Relaxed surfaces of Ti3Te7 (Pmmn)

Miller indices refer to the conventional cell with roughly a = 3.8 Å, b = 15.4 Å, c = 9.3 Å. A slab's termination, or an adsorbate's site, needn't be the most stable one. Unless it was free, the lattice is the bulk crystal's, which may come from another functional.

A (001) slab (28 Te and 12 Ti atoms), relaxed in r2SCAN+D4:
40
Lattice="3.7857 0 0 0 15.2599 0 0 0 36.1458" pbc="T T F"
Te 2.839 10.093 7.45
Te 2.839 12.797 7.45
Ti 0.946 11.445 9.088
Te 0.946 8.447 9.975
Te 0.946 14.442 9.975
Te 2.839 11.445 11.208
Ti 2.839 8.696 11.949
Ti 2.839 14.194 11.949
Te 2.839 1.664 12.332
Te 2.839 5.966 12.332
Te 0.946 9.257 13.905
Te 0.946 13.633 13.905
Ti 0.946 1.079 14.267
Ti 0.946 6.551 14.267
Te 0.946 3.815 15.121
Te 2.839 0.929 16.262
Te 2.839 6.701 16.262
Te 2.839 10.087 17.237
Te 2.839 12.803 17.237
Ti 2.839 3.815 17.263
Te 0.946 2.457 18.909
Te 0.946 5.173 18.909
Ti 0.946 11.445 18.883
Te 0.946 8.559 19.883
Te 0.946 14.331 19.883
Te 2.839 11.445 21.025
Ti 2.839 8.709 21.879
Ti 2.839 14.181 21.879
Te 2.839 1.627 22.241
Te 2.839 6.003 22.241
Te 0.946 9.294 23.814
Te 0.946 13.596 23.814
Ti 0.946 1.066 24.196
Ti 0.946 6.564 24.196
Te 0.946 3.815 24.938
Te 2.839 0.817 26.171
Te 2.839 6.813 26.171
Ti 2.839 3.815 27.058
Te 0.946 2.463 28.696
Te 0.946 5.167 28.696
